Relaxed structures from a DFT study of S on Si's site at the stacking fault (4,1) on (0001) in SiC (P63mc); 4H polytype

They can include metastable forms, forms that only their symmetry keeps from distorting, and reference structures, such as a clean host or a free molecule. Many lattices were held, and may come from another functional. Learned potentials proposed many of the starting structures, and made any amorphous part.

A periodic cell with the fault and a point defect at one site (108 C, 1 S and 107 Si atoms), relaxed in r2SCAN:
216
Lattice="9.2277 -5.3276 0 0 10.6552 0 0 0 22.6585" pbc="T T T"
Si 7.689 -2.665 0.001
Si 3.075 -0.001 0.001
Si 6.151 -0.001 0
Si 1.537 2.663 0.001
Si 4.613 2.663 0.001
Si 7.689 2.663 0.001
Si -0.001 5.327 0.001
Si 3.075 5.327 0.001
Si 6.151 5.327 0.001
Si 1.537 7.991 0.001
Si 4.613 7.991 0
Si -0.001 10.654 0.001
C 4.614 -2.664 1.894
C 7.69 -2.664 1.894
C 0.001 0 1.894
C 3.076 0 1.894
C 6.152 0 1.894
C 1.538 2.664 1.894
C 4.614 2.664 1.894
C 7.69 2.664 1.894
C 0.001 5.327 1.894
C 3.077 5.327 1.894
C 6.152 5.328 1.894
C 1.538 7.991 1.894
Si 6.153 -3.551 2.52
Si 1.539 -0.888 2.52
Si 4.615 -0.888 2.52
Si 7.69 -0.888 2.52
Si 0.001 1.776 2.52
Si 3.077 1.776 2.52
Si 6.153 1.776 2.52
Si 1.539 4.44 2.52
Si 4.615 4.44 2.52
Si 7.691 4.44 2.52
Si 0.001 7.103 2.52
Si 3.077 7.103 2.52
C 6.154 -3.55 4.408
C 1.54 -0.887 4.407
C 4.616 -0.887 4.407
C 7.691 -0.887 4.407
C 0.002 1.777 4.407
C 3.079 1.777 4.407
C 6.155 1.778 4.408
C 1.54 4.44 4.407
C 4.617 4.441 4.408
C 7.693 4.441 4.407
C 0.003 7.104 4.408
C 3.078 7.104 4.408
Si 7.692 -4.438 5.04
Si 3.079 -1.775 5.04
Si 6.153 -1.774 5.041
Si 1.541 0.889 5.038
Si 4.618 0.889 5.039
Si 7.693 0.889 5.041
Si 0.002 3.553 5.04
Si 3.079 3.554 5.039
Si 6.156 3.554 5.042
Si 1.541 6.215 5.041
Si 4.616 6.217 5.041
Si 0.002 8.88 5.04
C 7.694 -4.436 6.935
C 3.08 -1.774 6.934
C 6.154 -1.772 6.936
C 1.543 0.89 6.932
C 4.62 0.891 6.933
C 7.695 0.89 6.933
C 0.004 3.554 6.934
C 3.082 3.555 6.933
C 6.161 3.556 6.938
C 1.543 6.214 6.936
C 4.618 6.218 6.933
C 0.005 8.881 6.935
Si 6.154 -3.548 7.561
Si 1.543 -0.887 7.552
Si 4.615 -0.883 7.561
Si 7.693 -0.885 7.56
Si 0.004 1.779 7.552
Si 3.083 1.78 7.55
Si 6.159 1.779 7.561
Si 1.543 4.437 7.561
Si 4.621 4.444 7.561
Si 7.699 4.445 7.564
Si 0.005 7.103 7.561
Si 3.08 7.104 7.56
C 6.154 -3.546 9.447
C 1.543 -0.887 9.446
C 7.692 -0.886 9.447
C 0.004 1.779 9.446
C 3.085 1.781 9.441
C 6.16 1.781 9.447
C 4.623 4.443 9.447
C 0.007 7.102 9.447
C 3.079 7.104 9.447
C 4.611 -0.88 9.459
C 1.544 4.433 9.459
C 7.704 4.447 9.465
Si 0.018 0.01 10.049
Si 3.069 0.014 10.041
Si 1.547 2.65 10.041
Si 4.613 -2.662 10.071
Si 7.687 -2.659 10.07
Si 6.156 0.007 10.073
Si 4.626 2.67 10.069
Si 7.7 2.663 10.074
Si 0.001 5.325 10.071
Si 3.084 5.327 10.073
Si 6.156 5.336 10.074
Si 1.541 7.986 10.07
C 7.687 -2.66 11.96
C 4.604 -2.646 11.957
C 0.047 0.027 11.991
C 3.031 0.041 11.982
C 6.143 0.004 11.958
C 1.551 2.603 11.982
C 4.626 2.67 11.957
C 7.702 2.671 11.959
C 0.011 5.31 11.957
C 3.075 5.317 11.958
C 6.165 5.334 11.959
C 1.54 7.987 11.96
Si 7.671 -4.416 12.601
Si 6.143 -1.768 12.586
Si 9.203 -1.779 12.601
S 1.533 0.885 12.567
Si 4.635 0.916 12.597
Si 7.692 0.884 12.583
Si 3.111 3.555 12.597
Si 6.164 3.558 12.586
Si 1.541 6.203 12.586
Si 4.612 6.219 12.583
Si 0.012 8.851 12.601
Si 3.061 8.858 12.601
C 1.53 0.883 14.392
C 6.147 -1.777 14.471
C 9.224 -1.777 14.472
C 4.614 0.887 14.47
C 7.688 0.885 14.47
C 9.222 3.545 14.474
C 3.075 3.551 14.47
C 6.151 3.551 14.47
C 1.535 6.211 14.47
C 4.611 6.214 14.47
C 7.681 6.214 14.474
C 3.074 8.876 14.472
Si 9.194 -3.538 15.088
Si 4.612 -0.891 15.097
Si 7.68 -0.888 15.099
Si 3.099 1.789 15.083
Si 6.155 1.778 15.099
Si 9.224 1.765 15.101
Si 1.535 4.439 15.097
Si 4.618 4.44 15.099
Si 7.683 4.435 15.098
Si 3.072 7.094 15.099
Si 6.141 7.105 15.101
Si 1.533 9.731 15.088
C 1.531 -0.883 16.976
C 4.609 -0.892 16.989
C 7.685 -0.892 16.992
C 0.001 1.767 16.976
C 3.059 1.766 16.972
C 6.145 1.771 16.992
C 9.222 1.772 16.993
C 1.532 4.437 16.989
C 4.607 4.436 16.992
C 7.683 4.435 16.991
C 3.07 7.1 16.992
C 6.146 7.1 16.993
Si 6.147 -1.78 17.623
Si 9.224 -1.778 17.617
Si 1.531 0.883 17.62
Si 4.608 0.882 17.616
Si 7.684 0.884 17.623
Si 3.068 3.549 17.616
Si 6.145 3.547 17.622
Si 9.219 3.548 17.618
Si 1.532 6.213 17.623
Si 4.608 6.212 17.624
Si 7.683 6.209 17.618
Si 3.072 8.877 17.617
C 6.148 -1.778 19.515
C 9.224 -1.78 19.511
C 1.534 0.885 19.511
C 4.608 0.887 19.51
C 7.686 0.885 19.516
C 3.073 3.547 19.51
C 6.149 3.55 19.514
C 9.226 3.55 19.512
C 1.535 6.212 19.515
C 4.61 6.213 19.516
C 7.688 6.214 19.512
C 3.071 8.878 19.511
Si 9.224 -3.554 20.14
Si 4.61 -0.889 20.138
Si 7.687 -0.891 20.14
Si 3.073 1.774 20.14
Si 6.148 1.774 20.14
Si 9.225 1.773 20.14
Si 1.535 4.436 20.138
Si 4.611 4.437 20.14
Si 7.687 4.438 20.139
Si 3.072 7.101 20.14
Si 6.149 7.102 20.14
Si 1.535 9.765 20.14
C 4.612 -0.889 22.026
C 7.689 -0.889 22.027
C -0.001 1.775 22.026
C 3.075 1.775 22.026
C 6.15 1.775 22.026
C 1.537 4.438 22.026
C 4.612 4.438 22.026
C 7.689 4.439 22.026
C -0.001 7.103 22.027
C 3.075 7.103 22.027
C 6.151 7.102 22.027
C 1.537 9.767 22.026

A periodic cell with the fault and a point defect at one site (108 C, 1 S and 107 Si atoms), relaxed in r2SCAN:
216
Lattice="9.2277 -5.3276 0 0 10.6552 0 0 0 22.6585" pbc="T T T"
Si 9.227 -5.328 -0.002
Si 4.613 -2.664 -0.001
Si 7.689 -2.664 -0.001
Si 3.075 0 -0.001
Si 6.151 0 0.001
Si 1.537 2.664 -0.001
Si 4.613 2.664 -0.001
Si 7.689 2.663 -0.001
Si -0.001 5.327 -0.001
Si 3.075 5.327 0.001
Si 6.151 5.327 -0.001
Si 1.537 7.991 -0.001
C 4.614 -2.663 1.896
C 7.69 -2.663 1.895
C 0 0 1.895
C 3.076 0 1.895
C 6.152 0.001 1.899
C 1.538 2.664 1.895
C 4.615 2.665 1.896
C 7.69 2.664 1.895
C 0 5.328 1.896
C 3.076 5.328 1.899
C 6.152 5.328 1.895
C 1.538 7.992 1.895
Si 6.152 -3.551 2.517
Si 1.539 -0.888 2.515
Si 4.614 -0.888 2.52
Si 7.691 -0.888 2.52
Si 0.001 1.777 2.515
Si 3.077 1.777 2.517
Si 6.153 1.778 2.52
Si 1.538 4.44 2.52
Si 4.615 4.44 2.52
Si 7.69 4.44 2.516
Si 0.001 7.104 2.517
Si 3.076 7.105 2.52
C 6.154 -3.55 4.408
C 1.54 -0.886 4.407
C 4.614 -0.886 4.412
C 7.693 -0.888 4.411
C 0.002 1.777 4.407
C 3.079 1.778 4.407
C 6.155 1.779 4.412
C 1.539 4.44 4.412
C 4.618 4.441 4.412
C 7.693 4.441 4.408
C 0.002 7.104 4.408
C 3.077 7.106 4.411
Si 7.691 -4.437 5.032
Si 3.076 -1.773 5.042
Si 6.153 -1.774 5.041
Si 1.543 0.891 5.03
Si 4.618 0.891 5.041
Si 7.693 0.888 5.041
Si 0.003 3.55 5.042
Si 3.08 3.554 5.041
Si 6.158 3.555 5.044
Si 1.54 6.216 5.041
Si 4.616 6.219 5.042
Si 0.003 8.879 5.033
C 7.694 -4.436 6.933
C 3.072 -1.767 6.948
C 6.154 -1.773 6.934
C 1.547 0.893 6.929
C 4.622 0.894 6.934
C 7.697 0.887 6.935
C 0.006 3.544 6.948
C 3.085 3.556 6.934
C 1.541 6.216 6.934
C 4.617 6.223 6.935
C 0.006 8.881 6.934
C 6.166 3.56 6.952
Si 1.531 -0.874 7.533
Si 0.009 1.763 7.533
Si 7.707 4.45 7.538
Si 6.149 -3.546 7.562
Si 4.618 -0.88 7.563
Si 7.691 -0.889 7.562
Si 3.089 1.783 7.561
Si 6.162 1.776 7.564
Si 1.547 4.44 7.563
Si 4.619 4.449 7.564
Si 0.004 7.098 7.562
Si 3.076 7.106 7.563
C 6.151 -3.547 9.447
C 4.607 -0.882 9.443
C 7.702 -0.904 9.443
C 3.09 1.784 9.444
C 6.167 1.784 9.445
C 1.539 4.431 9.443
C 4.629 4.448 9.445
C 0.004 7.1 9.447
C 3.068 7.121 9.444
C 1.495 -0.846 9.47
C 0.015 1.718 9.469
C 7.739 4.468 9.477
Si 4.607 -2.653 10.08
Si 7.667 -2.664 10.096
Si 3.1 0.029 10.092
Si 6.155 -0.002 10.077
Si 7.703 2.637 10.096
Si 1.575 2.67 10.092
Si 4.629 2.672 10.08
Si 0.005 5.316 10.08
Si 3.076 5.331 10.077
S 9.223 5.324 10.064
Si 6.136 5.353 10.096
Si 1.526 7.971 10.096
C 9.224 5.325 11.878
C 4.611 -2.663 11.959
C 7.688 -2.662 11.96
C 3.079 0.001 11.959
C 6.152 -0.001 11.958
C 1.54 2.666 11.959
C 4.616 2.665 11.958
C 7.687 2.659 11.962
C 0 5.325 11.959
C 3.076 5.328 11.958
C 6.146 5.327 11.962
C 1.539 7.989 11.96
Si 6.144 -1.774 12.585
Si 9.226 -1.776 12.584
Si 1.565 0.903 12.57
Si 4.619 0.892 12.585
Si 7.688 0.879 12.588
Si 6.146 3.548 12.585
Si 9.226 3.514 12.574
Si 3.083 3.554 12.585
Si 1.536 6.208 12.586
Si 4.605 6.219 12.588
Si 7.657 6.233 12.574
Si 3.076 8.877 12.584
C 1.521 0.878 14.45
C 6.148 -1.779 14.469
C 9.223 -1.779 14.468
C 4.609 0.884 14.469
C 7.684 0.885 14.471
C 3.07 3.549 14.469
C 6.147 3.549 14.469
C 9.221 3.559 14.453
C 1.534 6.213 14.47
C 4.608 6.212 14.471
C 7.693 6.206 14.453
C 3.071 8.877 14.468
Si 9.222 -3.554 15.091
Si 4.609 -0.891 15.098
Si 7.685 -0.89 15.098
Si 3.069 1.771 15.087
Si 6.147 1.773 15.098
Si 9.222 1.773 15.09
Si 1.533 4.437 15.098
Si 4.608 4.437 15.098
Si 7.683 4.435 15.094
Si 3.071 7.1 15.098
Si 6.146 7.1 15.09
Si 1.533 9.763 15.091
C 9.222 -3.556 16.987
C 4.609 -0.892 16.992
C 7.685 -0.891 16.992
C 3.067 1.77 16.985
C 6.146 1.773 16.992
C 9.222 1.776 16.987
C 1.532 4.437 16.992
C 4.608 4.436 16.992
C 7.685 4.437 16.988
C 3.071 7.101 16.992
C 6.149 7.099 16.987
C 1.532 9.764 16.987
Si 6.147 -1.78 17.619
Si 9.222 -1.779 17.619
Si 1.531 0.884 17.617
Si 4.607 0.885 17.618
Si 7.685 0.886 17.618
Si 3.07 3.548 17.618
Si 6.147 3.549 17.62
Si 9.222 3.549 17.618
Si 1.533 6.213 17.619
Si 4.609 6.212 17.618
Si 7.685 6.212 17.618
Si 3.071 8.876 17.619
C 6.149 -1.778 19.514
C 9.225 -1.778 19.515
C 1.535 0.886 19.513
C 4.61 0.887 19.514
C 7.687 0.887 19.514
C 3.073 3.549 19.514
C 6.149 3.55 19.515
C 9.225 3.55 19.514
C 1.535 6.214 19.514
C 4.611 6.214 19.514
C 7.687 6.214 19.514
C 3.072 8.878 19.515
Si 9.225 -3.554 20.138
Si 4.611 -0.889 20.138
Si 7.687 -0.889 20.138
Si 3.073 1.774 20.138
Si 6.149 1.774 20.138
Si 9.225 1.774 20.138
Si 1.535 4.438 20.138
Si 4.611 4.438 20.138
Si 7.687 4.438 20.138
Si 3.073 7.102 20.138
Si 6.149 7.102 20.138
Si 1.535 9.766 20.138
C 6.151 -3.552 22.028
C 9.227 -3.552 22.028
C 1.537 -0.888 22.028
C 4.613 -0.888 22.028
C 7.688 -0.888 22.028
C 3.075 1.776 22.028
C 6.151 1.775 22.028
C 9.227 1.775 22.028
C 1.537 4.44 22.028
C 4.612 4.439 22.028
C 7.689 4.439 22.028
C 3.075 7.103 22.028

A periodic cell with the fault and a point defect at one site (108 C, 1 S and 107 Si atoms), relaxed in r2SCAN:
216
Lattice="9.2277 -5.3276 0 0 10.6552 0 0 0 22.6585" pbc="T T T"
Si 4.621 -2.656 0
Si 7.696 -2.654 0.003
Si 4.697 2.712 0.005
Si 7.696 2.662 0.009
Si 0.011 5.329 0
Si 6.154 5.334 0.009
Si 9.227 5.326 0.006
Si 1.55 7.991 0.003
C 4.948 2.856 1.751
C 4.61 -2.63 1.896
C 7.692 -2.637 1.898
C 3.012 -0.008 1.939
C 6.164 0.019 1.891
C 1.499 2.612 1.939
C 7.774 2.651 1.901
C 0.027 5.307 1.895
C 3.099 5.328 1.891
C 9.22 5.323 1.901
C 6.183 5.406 1.901
C 1.562 7.979 1.898
Si 9.173 -3.576 2.541
Si 6.16 -3.51 2.521
Si 4.638 -0.863 2.527
Si 7.699 -0.875 2.518
Si 6.194 1.819 2.482
Si 1.572 4.447 2.527
Si 7.68 4.434 2.51
Si 4.673 4.454 2.481
Si 0.04 7.089 2.521
Si 3.092 7.105 2.518
Si 1.49 9.731 2.541
S 2.875 1.66 2.613
C 9.198 -3.562 4.421
C 6.14 -3.545 4.411
C 4.605 -0.888 4.406
C 7.684 -0.89 4.407
C 2.995 1.729 4.413
C 6.146 1.776 4.39
C 1.534 4.431 4.406
C 4.611 4.434 4.39
C 7.678 4.433 4.406
C 0 7.089 4.411
C 3.072 7.099 4.407
C 1.515 9.746 4.421
Si 6.148 -1.777 5.042
Si 9.214 -1.782 5.04
Si 4.625 0.88 5.017
Si 7.681 0.885 5.033
Si 6.141 3.545 5.028
Si 9.206 3.533 5.045
Si 3.075 3.564 5.017
Si 1.535 6.212 5.042
Si 4.607 6.209 5.033
Si 7.663 6.206 5.045
Si 3.064 8.87 5.04
Si 1.472 0.85 5.069
C 6.141 -1.778 6.932
C 9.218 -1.783 6.932
C 1.514 0.873 6.947
C 4.594 0.889 6.911
C 7.679 0.882 6.929
C 3.067 3.534 6.911
C 6.143 3.546 6.926
C 9.215 3.541 6.936
C 1.531 6.207 6.933
C 4.604 6.208 6.929
C 7.674 6.209 6.936
C 3.065 8.874 6.932
Si 6.141 1.774 7.548
Si 4.607 4.431 7.548
Si 9.209 -3.558 7.565
Si 4.602 -0.891 7.551
Si 7.68 -0.891 7.557
Si 3.059 1.766 7.553
Si 9.217 1.766 7.557
Si 1.529 4.43 7.551
Si 7.678 4.432 7.558
Si 3.068 7.096 7.557
Si 6.139 7.099 7.557
Si 1.524 9.754 7.565
C 9.218 -3.555 9.448
C 4.607 -0.889 9.439
C 7.684 -0.892 9.443
C 3.068 1.771 9.439
C 6.143 1.771 9.437
C 9.221 1.769 9.443
C 1.534 4.433 9.439
C 4.605 4.434 9.437
C 7.682 4.435 9.444
C 3.07 7.099 9.443
C 6.144 7.1 9.443
C 1.531 9.76 9.448
Si 7.681 -2.667 10.073
Si 3.069 -0.004 10.07
Si 6.146 -0.003 10.068
Si 9.223 -0.006 10.069
Si 1.531 2.659 10.07
Si 4.607 2.659 10.067
Si 7.683 2.658 10.069
Si 3.071 5.323 10.068
Si 6.144 5.323 10.069
Si 9.22 5.323 10.072
Si 1.532 7.985 10.073
Si 4.607 7.989 10.069
C 7.686 -2.666 11.959
C 3.073 -0.002 11.957
C 6.149 -0.002 11.956
C 9.226 -0.004 11.956
C 1.535 2.661 11.957
C 4.61 2.661 11.955
C 7.686 2.66 11.956
C 3.073 5.325 11.956
C 6.148 5.325 11.956
C 9.224 5.325 11.958
C 1.535 7.988 11.959
C 4.61 7.99 11.956
Si 6.148 -1.777 12.584
Si 9.225 -1.779 12.584
Si 1.535 0.886 12.584
Si 4.611 0.886 12.583
Si 7.688 0.885 12.583
Si 3.073 3.55 12.583
Si 6.149 3.549 12.583
Si 9.225 3.549 12.584
Si 1.536 6.212 12.584
Si 4.611 6.214 12.583
Si 7.686 6.213 12.584
Si 3.073 8.878 12.584
C 7.69 -4.44 14.47
C 3.075 -1.776 14.471
C 6.151 -1.776 14.47
C 1.538 0.887 14.471
C 4.614 0.887 14.47
C 7.69 0.887 14.47
C 0 3.55 14.471
C 3.076 3.551 14.47
C 6.152 3.551 14.47
C 1.538 6.214 14.47
C 4.614 6.216 14.47
C 0 8.879 14.47
Si 6.153 -3.551 15.102
Si 1.538 -0.888 15.104
Si 4.614 -0.888 15.103
Si 7.69 -0.889 15.102
Si 0 1.775 15.104
Si 3.076 1.775 15.102
Si 6.152 1.775 15.102
Si 1.538 4.439 15.103
Si 4.614 4.439 15.102
Si 7.69 4.439 15.102
Si 0.002 7.103 15.102
Si 3.076 7.104 15.102
C 6.157 -3.549 16.993
C 1.541 -0.886 16.996
C 4.616 -0.887 16.994
C 7.693 -0.888 16.993
C 0.004 1.776 16.996
C 3.079 1.777 16.994
C 6.156 1.776 16.993
C 1.541 4.44 16.994
C 4.617 4.442 16.992
C 7.694 4.441 16.994
C 0.006 7.105 16.993
C 3.078 7.106 16.993
Si 7.694 -4.438 17.628
Si 3.078 -1.774 17.626
Si 6.154 -1.772 17.626
Si 1.543 0.89 17.629
Si 4.617 0.89 17.625
Si 7.697 0.888 17.62
Si 0.004 3.552 17.626
Si 3.079 3.552 17.625
Si 6.156 3.554 17.623
Si 1.543 6.215 17.626
Si 4.618 6.221 17.62
Si 0.004 8.881 17.628
C 7.696 -4.436 19.522
C 3.08 -1.771 19.52
C 6.156 -1.768 19.521
C 1.548 0.893 19.525
C 4.62 0.892 19.516
C 7.705 0.888 19.505
C 0.006 3.552 19.52
C 3.083 3.555 19.516
C 6.158 3.555 19.51
C 1.547 6.215 19.521
C 4.622 6.228 19.505
C 0.007 8.883 19.522
Si 6.158 -3.545 20.144
Si 1.544 -0.883 20.148
Si 4.617 -0.88 20.146
Si 7.697 -0.882 20.142
Si 0.007 1.778 20.148
Si 6.169 1.774 20.13
Si 1.546 4.437 20.146
Si 7.692 4.44 20.147
Si 4.621 4.455 20.13
Si 0.009 7.104 20.144
Si 3.085 7.107 20.142
Si 3.09 1.783 20.152
C 6.161 -3.54 22.029
C 1.548 -0.879 22.043
C 4.614 -0.878 22.043
C 7.7 -0.883 22.029
C 0.013 1.779 22.043
C 6.182 1.765 21.993
C 1.547 4.434 22.043
C 7.693 4.441 22.033
C 4.62 4.471 21.993
C 0.016 7.105 22.029
C 3.086 7.109 22.03
C 3.109 1.795 22.052
Si 3.082 0.028 22.653
Si 6.162 0.015 22.654
Si 1.566 2.655 22.653
Si 3.094 5.328 22.653

A periodic cell with the fault and a point defect at one site (108 C, 1 S and 107 Si atoms), relaxed in r2SCAN:
216
Lattice="9.2277 -5.3276 0 0 10.6552 0 0 0 22.6585" pbc="T T T"
Si 7.688 -2.666 -0.001
Si 3.074 -0.002 0
Si 6.15 -0.002 0
Si 9.225 -0.001 0
Si 1.536 2.662 0
Si 4.612 2.662 0
Si 7.688 2.663 0
Si 3.073 5.326 0
Si 6.15 5.326 0
Si 9.226 5.326 -0.001
Si 1.536 7.99 0
Si 4.612 7.99 0
C 7.685 -2.667 1.892
C 3.071 -0.003 1.893
C 6.147 -0.004 1.892
C 9.223 -0.003 1.893
C 1.533 2.661 1.892
C 4.609 2.661 1.892
C 7.686 2.661 1.892
C 3.071 5.325 1.892
C 6.147 5.325 1.892
C 9.224 5.325 1.892
C 1.533 7.989 1.892
C 4.609 7.988 1.893
Si 9.223 -3.555 2.517
Si 4.608 -0.891 2.518
Si 7.684 -0.892 2.518
Si 3.071 1.773 2.517
Si 6.147 1.772 2.516
Si 9.223 1.772 2.518
Si 1.532 4.436 2.518
Si 4.608 4.437 2.516
Si 7.685 4.437 2.517
Si 3.07 7.1 2.518
Si 6.147 7.101 2.517
Si 1.533 9.764 2.518
C 9.219 -3.557 4.404
C 4.605 -0.893 4.405
C 7.681 -0.893 4.406
C 3.067 1.771 4.404
C 6.143 1.77 4.402
C 9.22 1.77 4.404
C 1.529 4.434 4.405
C 4.604 4.436 4.402
C 7.681 4.435 4.402
C 3.067 7.099 4.405
C 6.143 7.1 4.404
C 1.53 9.762 4.404
Si 6.142 -1.78 5.038
Si 9.219 -1.782 5.038
Si 1.528 0.882 5.036
Si 4.605 0.882 5.035
Si 7.681 0.883 5.036
Si 3.067 3.547 5.035
Si 6.141 3.545 5.032
Si 9.218 3.546 5.035
Si 1.529 6.209 5.038
Si 4.605 6.211 5.036
Si 7.68 6.21 5.035
Si 3.066 8.874 5.038
C 6.138 -1.781 6.933
C 9.215 -1.785 6.932
C 1.525 0.88 6.929
C 4.601 0.881 6.929
C 7.678 0.881 6.928
C 3.063 3.544 6.929
C 6.135 3.542 6.92
C 9.213 3.543 6.926
C 1.526 6.206 6.933
C 4.602 6.209 6.928
C 7.675 6.207 6.926
C 3.062 8.873 6.932
Si 3.062 1.768 7.549
Si 7.671 4.429 7.549
Si 9.211 -3.564 7.555
Si 4.598 -0.893 7.557
Si 7.677 -0.895 7.556
Si 6.14 1.769 7.551
Si 9.215 1.769 7.556
Si 1.526 4.428 7.557
Si 4.602 4.433 7.551
Si 3.064 7.096 7.556
Si 6.139 7.096 7.555
Si 1.519 9.76 7.555
C 9.209 -3.569 9.44
C 7.676 -0.896 9.442
C 3.063 1.768 9.445
C 6.139 1.765 9.437
C 9.216 1.766 9.443
C 4.599 4.432 9.437
C 7.666 4.425 9.42
C 3.062 7.096 9.442
C 6.137 7.098 9.443
C 1.514 9.759 9.441
C 4.595 -0.89 9.455
C 1.527 4.424 9.455
Si 3.04 -0.008 10.045
Si 1.514 2.636 10.045
Si 7.678 -2.674 10.07
Si 6.142 -0.004 10.072
Si 9.215 -0.01 10.069
Si 4.611 2.661 10.065
Si 7.675 2.658 10.068
Si 3.068 5.321 10.072
Si 6.14 5.317 10.068
Si 9.197 5.31 10.099
Si 1.523 7.986 10.07
Si 4.599 7.985 10.069
C 4.626 2.67 11.948
C 9.133 5.272 11.919
C 7.676 -2.677 11.956
C 4.599 -2.65 11.956
C 3.115 0.002 11.961
C 6.158 -0.009 11.96
C 7.68 2.635 11.956
C 1.56 2.696 11.96
C 0.005 5.307 11.956
C 3.072 5.337 11.959
C 6.123 5.333 11.955
C 1.52 7.985 11.956
Si 6.145 -1.78 12.582
Si 9.192 -1.791 12.586
Si 4.651 0.912 12.599
Si 7.692 0.877 12.58
Si 3.116 3.571 12.599
Si 6.161 3.556 12.573
Si 9.207 3.576 12.559
Si 1.532 6.211 12.582
Si 4.606 6.222 12.58
Si 7.701 6.185 12.559
Si 3.046 8.854 12.586
S 1.979 1.142 12.763
C 3.073 -1.772 14.466
C 6.151 -1.777 14.469
C 1.566 0.903 14.5
C 4.635 0.886 14.482
C 7.696 0.883 14.469
C 0.003 3.547 14.466
C 9.223 3.547 14.46
C 3.086 3.569 14.481
C 6.155 3.552 14.468
C 1.537 6.215 14.469
C 4.613 6.222 14.469
C 7.684 6.212 14.46
Si 6.153 -3.552 15.094
Si 9.199 -3.55 15.086
Si 4.621 -0.887 15.103
Si 7.687 -0.888 15.1
Si 3.122 1.801 15.112
Si 6.168 1.778 15.105
Si 1.543 4.444 15.103
Si 7.693 4.441 15.093
Si 4.624 4.451 15.105
Si 0.001 7.103 15.094
Si 3.075 7.1 15.1
Si 1.525 9.74 15.086
C 6.156 -3.551 16.99
C 1.541 -0.878 16.978
C 4.617 -0.887 16.994
C 7.694 -0.889 16.992
C 0.011 1.773 16.978
C 3.091 1.784 17.002
C 6.159 1.778 16.996
C 1.541 4.441 16.994
C 4.62 4.444 16.996
C 7.692 4.44 16.989
C 0.004 7.106 16.99
C 3.078 7.106 16.991
Si 7.693 -4.442 17.617
Si 3.079 -1.773 17.619
Si 6.155 -1.777 17.622
Si 1.549 0.893 17.619
Si 4.622 0.889 17.628
Si 7.695 0.889 17.623
Si 0.005 3.552 17.618
Si 3.082 3.557 17.628
Si 6.156 3.554 17.624
Si 1.54 6.218 17.622
Si 4.618 6.219 17.623
Si 0.001 8.882 17.617
C 7.692 -4.439 19.511
C 3.075 -1.775 19.512
C 6.153 -1.776 19.514
C 1.54 0.888 19.511
C 4.617 0.888 19.518
C 7.692 0.887 19.515
C 0.001 3.55 19.512
C 3.078 3.554 19.518
C 6.153 3.552 19.516
C 1.539 6.215 19.514
C 4.615 6.217 19.515
C 0.003 8.88 19.511
Si 6.153 -3.552 20.139
Si 1.539 -0.887 20.139
Si 4.615 -0.888 20.14
Si 7.691 -0.889 20.139
Si 0.001 1.775 20.139
Si 3.078 1.776 20.14
Si 6.154 1.776 20.142
Si 1.538 4.44 20.14
Si 4.616 4.441 20.142
Si 7.691 4.44 20.138
Si 0.002 7.104 20.139
Si 3.076 7.104 20.139
C 9.227 -3.553 22.025
C 4.612 -0.89 22.026
C 7.689 -0.889 22.026
C 3.074 1.774 22.026
C 6.151 1.775 22.028
C 9.227 1.775 22.026
C 1.536 4.438 22.026
C 4.613 4.439 22.028
C 7.689 4.439 22.025
C 3.074 7.102 22.026
C 6.151 7.102 22.026
C 1.537 9.766 22.025
